Relaxed point defects in Ta2Cs2W9S22 (Amm2)

Each is one defect in a periodic cell, named by the atoms that it adds and removes. Nearby atoms may have rearranged, and its site needn't be the most stable one. Unless it was free, the lattice is the bulk crystal's, which may come from another functional.

S in place of one W atom (Cs4S45Ta4W17, charge -4), loosely relaxed in r2SCAN:
70
Lattice="9.1559 0 -5.5694 -9.1559 0 -5.5694 0 17.6723 -2.7847" pbc="T T T"
S -0.02 17.136 -13.388
S -1.516 14.531 -12.142
S 1.524 14.532 -12.142
W 0.003 3.238 -11.164
W 0.001 9.605 -11.158
Ta 0.002 12.859 -11.182
W 0.001 6.469 -11.143
W 0.007 16.145 -11.074
S -1.533 3.203 -9.292
S 1.54 3.203 -9.294
S -1.566 6.483 -9.293
S 1.57 6.484 -9.293
S -1.549 9.648 -9.314
S 1.551 9.649 -9.313
S -1.566 12.854 -9.295
S 1.567 12.855 -9.293
S -1.55 16.07 -9.249
S 1.554 16.069 -9.244
S -1.599 0.097 -9.136
S 1.629 0.093 -9.105
Ta 0.003 4.849 -8.35
W 0.001 8.065 -8.363
W 0 11.239 -8.405
W -0.001 14.451 -8.373
Cs -4.594 4.519 -8.281
Cs 4.598 4.525 -8.284
W 0.007 1.669 -8.22
S -7.595 11.201 -6.552
S 7.598 11.201 -6.551
S -7.587 1.675 -6.502
S 7.593 1.674 -6.499
S -1.561 4.841 -6.454
S 1.563 4.841 -6.453
S -7.589 4.862 -6.453
S 7.592 4.86 -6.452
S -7.598 8.036 -6.516
S -1.549 8.037 -6.512
S 1.55 8.038 -6.511
S 7.6 8.035 -6.515
S -1.549 11.199 -6.546
S 1.549 11.199 -6.546
S -1.565 14.458 -6.526
S 1.565 14.457 -6.528
S -1.568 1.614 -6.419
S 1.573 1.616 -6.414
Cs -4.643 12.964 -5.818
Cs 4.643 12.967 -5.824
W 0 3.218 -5.555
W 0.001 6.455 -5.567
W 0 9.618 -5.587
W 0.002 16.015 -5.568
W 0.001 0.003 -5.513
Ta 0.001 12.822 -5.521
S -1.758 12.764 -3.753
S 1.76 12.76 -3.755
S -1.548 3.197 -3.716
S 1.549 3.198 -3.717
S -1.575 6.472 -3.73
S 1.576 6.472 -3.73
S -1.528 9.651 -3.718
S 1.527 9.651 -3.718
S -1.485 15.994 -3.66
S 1.505 15.979 -3.672
S -1.529 -0.001 -3.647
S 1.53 0 -3.645
W -0.001 11.348 -2.876
W 0.004 14.16 -2.944
Ta 0.001 4.848 -2.773
W 0 8.029 -2.777
W 0.002 1.622 -2.747

S in place of one W atom (Cs4S45Ta4W17, charge -3, atomic moments summing to 0.8 μB), loosely relaxed in r2SCAN:
70
Lattice="9.1559 0 -5.5694 -9.1559 0 -5.5694 0 17.6723 -2.7847" pbc="T T T"
S -1.558 14.514 -12.074
S 1.556 14.512 -12.073
S -1.551 17.667 -12.074
S 1.551 17.666 -12.074
W 0 6.415 -11.193
Ta -0.003 12.842 -11.192
W 0 3.154 -11.145
W 0 16.089 -11.134
S 0.005 10.293 -10.774
S -1.568 3.159 -9.297
S 1.569 3.16 -9.297
S -1.536 6.465 -9.333
S 1.535 6.465 -9.333
S -1.552 16.067 -9.283
S 1.551 16.066 -9.282
S -1.538 9.668 -9.245
S 1.53 9.668 -9.249
S -1.557 12.844 -9.238
S 1.551 12.843 -9.238
W 0 1.577 -8.359
Ta -0.001 4.809 -8.38
W 0 17.661 -8.358
Cs -4.584 5.173 -8.252
Cs 4.583 5.177 -8.251
W -0.002 8.027 -8.297
W -0.001 14.479 -8.347
W -0.003 11.265 -8.131
S -7.57 7.933 -6.567
S 7.571 7.934 -6.567
S -7.542 11.253 -6.633
S 7.534 11.26 -6.636
S -7.605 1.575 -6.512
S -1.548 1.579 -6.51
S 1.548 1.579 -6.51
S 7.606 1.575 -6.512
S -7.603 4.765 -6.469
S -1.558 4.786 -6.48
S 1.556 4.786 -6.48
S 7.603 4.765 -6.47
S -1.571 8.016 -6.491
S 1.569 8.017 -6.492
S -1.563 14.501 -6.507
S 1.563 14.501 -6.508
S -1.553 17.663 -6.508
S 1.554 17.662 -6.508
S -1.617 11.207 -6.41
S 1.615 11.206 -6.412
W 0 3.168 -5.58
W -0.001 6.414 -5.6
Cs -4.607 12.74 -5.556
W 0 16.083 -5.571
W -0.002 9.612 -5.543
Cs 4.596 12.743 -5.549
Ta 0 12.853 -5.544
S -1.55 6.416 -3.768
S 1.549 6.416 -3.768
S -1.571 3.148 -3.739
S 1.572 3.148 -3.739
S -1.534 9.594 -3.701
S 1.532 9.595 -3.702
S -1.586 12.901 -3.685
S 1.586 12.899 -3.683
S -1.55 16.079 -3.723
S 1.55 16.079 -3.723
W -0.002 11.267 -2.884
W 0 1.57 -2.795
Ta 0 4.781 -2.801
W -0.001 7.982 -2.793
W -0.001 14.497 -2.786
W 0 17.663 -2.791

Ta in place of one W atom (Cs8S88Ta9W35, charge -1), relaxed in r2SCAN:
140
Lattice="-9.1559 0 -11.1388 9.1559 0 -11.1388 0 -17.6723 2.7847" pbc="T T T"
Ta 0.004 0 -22.27
W 0.003 -14.468 -19.498
W 0.002 -11.225 -19.497
W 0.001 -8.053 -19.483
Ta 0.001 -4.815 -19.489
W 0.002 -1.586 -19.466
S -1.551 -14.503 -17.647
S 1.556 -14.502 -17.647
S -1.554 -11.202 -17.646
S 1.557 -11.201 -17.645
S -1.548 -8.026 -17.636
S 1.55 -8.026 -17.636
S -1.557 -4.812 -17.589
S 1.559 -4.812 -17.589
S -1.547 -1.596 -17.623
S 1.551 -1.597 -17.623
W 0.003 -16.084 -16.682
Ta 0.002 -12.854 -16.704
W 0.001 -9.614 -16.696
W 0.001 -6.438 -16.705
W 0.001 -3.187 -16.697
W 0.002 0.001 -16.688
S -1.548 -9.643 -14.85
S 1.55 -9.643 -14.85
S -1.557 -6.467 -14.858
S 1.558 -6.467 -14.858
S -1.557 -3.167 -14.853
S 1.559 -3.168 -14.853
S -1.547 -16.075 -14.839
S 1.551 -16.075 -14.838
S -1.556 -12.858 -14.805
S 1.559 -12.858 -14.805
S -1.551 0 -14.841
S 1.554 0 -14.84
Cs -4.586 -4.796 -13.954
Cs 4.589 -4.795 -13.954
W 0.002 -14.484 -13.913
W 0.001 -11.232 -13.92
W 0.001 -8.055 -13.91
Ta 0.001 -4.817 -13.916
W 0.001 -1.582 -13.905
S -1.557 -14.504 -12.07
S 1.56 -14.504 -12.07
S -1.557 -11.205 -12.074
S 1.559 -11.205 -12.074
S -1.549 -8.03 -12.066
S 1.551 -8.029 -12.066
S -7.586 -1.627 -12.088
S -1.548 -1.594 -12.061
S 1.55 -1.594 -12.061
S 7.593 -1.626 -12.087
S -7.594 -4.825 -12.028
S -1.558 -4.814 -12.02
S 1.56 -4.814 -12.02
S 7.598 -4.824 -12.028
Cs -4.587 -12.876 -11.168
Cs 4.591 -12.877 -11.168
W 0.001 -16.09 -11.122
Ta 0.001 -12.856 -11.132
W 0.001 -9.618 -11.127
W 0.001 -6.441 -11.138
W 0.001 -3.187 -11.135
W 0.001 0 -11.127
S -1.548 -16.079 -9.277
S 1.551 -16.079 -9.277
S -7.586 -16.045 -9.303
S 7.594 -16.046 -9.302
S -7.604 -9.639 -9.285
S -1.549 -9.644 -9.283
S 1.552 -9.644 -9.283
S 7.607 -9.639 -9.285
S -7.599 -6.466 -9.292
S -1.557 -6.469 -9.292
S 1.559 -6.469 -9.293
S 7.601 -6.467 -9.293
S -7.6 -3.169 -9.292
S -1.557 -3.169 -9.292
S 1.559 -3.169 -9.292
S 7.604 -3.168 -9.293
S -1.551 0 -9.277
S 1.553 -0.001 -9.278
S -1.558 -12.859 -9.237
S 1.56 -12.859 -9.237
S -7.594 -12.846 -9.243
S 7.599 -12.847 -9.243
S -7.584 0 -9.24
S 7.591 0.001 -9.242
W 0.001 -14.486 -8.352
W 0.001 -11.233 -8.355
Cs -4.589 -4.795 -8.391
Ta 0.001 -4.819 -8.353
Cs 4.592 -4.794 -8.392
W 0.001 -8.057 -8.344
W 0.001 -1.584 -8.345
S -1.557 -14.505 -6.508
S 1.56 -14.505 -6.509
S -1.557 -11.205 -6.51
S 1.56 -11.205 -6.51
S -1.55 -8.032 -6.5
S 1.552 -8.032 -6.501
S -1.559 -4.818 -6.459
S 1.561 -4.819 -6.46
S -1.547 -1.596 -6.498
S 1.551 -1.596 -6.499
W 0.002 -16.089 -5.561
Cs -4.588 -12.876 -5.607
Ta 0.002 -12.855 -5.57
Cs 4.592 -12.878 -5.608
W 0.001 -9.619 -5.562
W 0.001 -6.445 -5.575
W 0.002 -3.194 -5.578
W 0.002 0 -5.568
S -1.547 -16.077 -3.714
S 1.551 -16.077 -3.715
S -1.558 -12.856 -3.676
S 1.562 -12.855 -3.676
S -1.55 -9.643 -3.717
S 1.553 -9.643 -3.718
S -1.555 -6.47 -3.727
S 1.558 -6.471 -3.728
S -1.557 -3.175 -3.735
S 1.56 -3.176 -3.736
S -1.545 0 -3.714
S 1.551 -0.001 -3.715
W 0.002 -14.479 -2.794
W 0.002 -11.23 -2.792
W 0.001 -8.058 -2.779
Ta 0.002 -4.82 -2.786
W 0.003 -1.594 -2.79
S -1.556 -14.497 -0.951
S 1.561 -14.497 -0.952
S -1.555 -11.203 -0.944
S 1.558 -11.203 -0.944
S -1.549 -8.031 -0.932
S 1.552 -8.031 -0.932
W 0.003 -16.078 -0.006
Ta 0.002 -12.852 -0.002
W 0.002 -9.616 0.006
W 0.001 -6.445 -0.005
W 0.002 -3.203 -0.006

One Cs vacancy (Cs7S88Ta8W36, charge -1), relaxed in r2SCAN:
139
Lattice="-9.1559 0 -11.1388 9.1559 0 -11.1388 0 -17.6723 2.7847" pbc="T T T"
W 0.004 -14.489 -19.494
W 0.002 -11.232 -19.494
W 0.002 -8.055 -19.476
Ta -0.004 -4.817 -19.481
W 0.004 -1.585 -19.477
S -1.554 -14.508 -17.649
S 1.56 -14.506 -17.647
S -1.556 -11.207 -17.648
S 1.555 -11.203 -17.644
S -1.555 -8.033 -17.635
S 1.543 -8.023 -17.623
S -1.577 -4.813 -17.592
S 1.533 -4.814 -17.573
S -1.552 -1.592 -17.635
S 1.543 -1.603 -17.623
W 0.004 -16.092 -16.698
Ta 0.001 -12.857 -16.706
W -0.005 -9.617 -16.694
W -0.017 -6.441 -16.696
W -0.015 -3.187 -16.695
W -0.002 -0.002 -16.699
S -1.547 -16.079 -14.853
S -1.556 -9.644 -14.851
S -1.574 -6.469 -14.854
S 1.546 -6.458 -14.851
S -1.574 -3.166 -14.855
S 1.55 -3.178 -14.852
S 1.548 -16.081 -14.849
S -1.559 -12.861 -14.81
S 1.556 -12.857 -14.807
S 1.542 -9.636 -14.847
S -1.555 -0.002 -14.849
S 1.546 -0.008 -14.845
W -0.001 -14.487 -13.924
W -0.005 -11.23 -13.925
W -0.011 -8.05 -13.91
Cs -4.578 -4.801 -13.949
Ta -0.013 -4.817 -13.914
W -0.008 -1.589 -13.912
S -1.559 -14.507 -12.08
S 1.554 -14.507 -12.077
S -1.562 -11.205 -12.077
S 1.549 -11.2 -12.076
S -1.56 -8.026 -12.062
S 1.536 -8.022 -12.064
S -7.599 -1.599 -12.063
S -1.558 -1.598 -12.063
S 1.536 -1.602 -12.064
S 7.618 -1.603 -12.064
S -7.583 -4.814 -12.016
S -1.574 -4.813 -12.016
S 1.548 -4.814 -12.028
S 7.607 -4.814 -12.028
Cs -4.578 -12.863 -11.168
Cs 4.577 -12.844 -11.178
W -0.004 -16.093 -11.129
Ta -0.004 -12.856 -11.137
W -0.01 -9.614 -11.125
W -0.013 -6.434 -11.135
W -0.012 -3.193 -11.134
W -9.148 -0.005 -11.13
W -0.009 -0.005 -11.13
S -7.604 -16.081 -9.283
S -1.553 -16.08 -9.283
S 1.541 -16.085 -9.281
S 7.613 -16.085 -9.281
S -7.602 -9.641 -9.276
S -1.555 -9.641 -9.276
S 1.543 -9.641 -9.283
S 7.611 -9.642 -9.283
S -7.593 -6.462 -9.278
S -1.564 -6.462 -9.278
S 1.548 -6.47 -9.293
S 7.606 -6.47 -9.293
S -7.592 -3.174 -9.279
S -1.565 -3.174 -9.279
S 1.549 -3.165 -9.294
S 7.606 -3.165 -9.294
S -7.6 -0.004 -9.275
S -1.558 -0.004 -9.275
S 1.544 -0.004 -9.28
S 7.611 -0.004 -9.28
S -7.596 -12.86 -9.239
S -1.561 -12.86 -9.239
S 1.554 -12.861 -9.24
S 7.601 -12.861 -9.24
Cs 4.577 -4.804 -8.686
W -0.005 -14.489 -8.355
W -0.003 -11.232 -8.356
W -0.004 -8.055 -8.337
Ta 0.003 -4.817 -8.342
W -0.005 -1.585 -8.339
Cs -4.578 -4.8 -8.075
S -1.561 -14.506 -6.509
S 1.552 -14.508 -6.51
S -1.556 -11.203 -6.505
S 1.555 -11.207 -6.51
S -1.544 -8.023 -6.484
S 1.554 -8.033 -6.497
S 1.576 -4.813 -6.453
S -1.545 -1.603 -6.484
S 1.551 -1.592 -6.496
S -1.534 -4.814 -6.434
W -0.005 -16.092 -5.56
Ta -0.002 -12.857 -5.567
Cs 4.577 -12.862 -5.606
Cs -4.579 -12.838 -5.593
W 0.004 -9.617 -5.555
W 0.016 -6.441 -5.557
W 0.014 -3.187 -5.556
W 0.001 -0.002 -5.56
S -1.55 -16.081 -3.71
S 1.546 -16.079 -3.715
S -1.557 -12.857 -3.668
S 1.557 -12.861 -3.672
S -1.544 -9.636 -3.708
S 1.555 -9.644 -3.713
S -1.548 -6.458 -3.712
S 1.573 -6.469 -3.716
S -1.551 -3.179 -3.713
S 1.572 -3.166 -3.717
S -1.548 -0.008 -3.706
S 1.554 -0.002 -3.71
W -0.001 -14.487 -2.785
W 0.004 -11.23 -2.787
W 0.01 -8.05 -2.771
Ta 0.012 -4.817 -2.776
W 0.007 -1.59 -2.773
S -1.556 -14.507 -0.938
S 1.558 -14.507 -0.941
S -1.55 -11.2 -0.937
S 1.56 -11.205 -0.939
S -1.537 -8.022 -0.925
S 1.559 -8.027 -0.923
W 0.003 -16.093 0.009
Ta 0.003 -12.856 0.002
W 0.009 -9.614 0.014
W 0.011 -6.435 0.004
W 0.011 -3.194 0.005
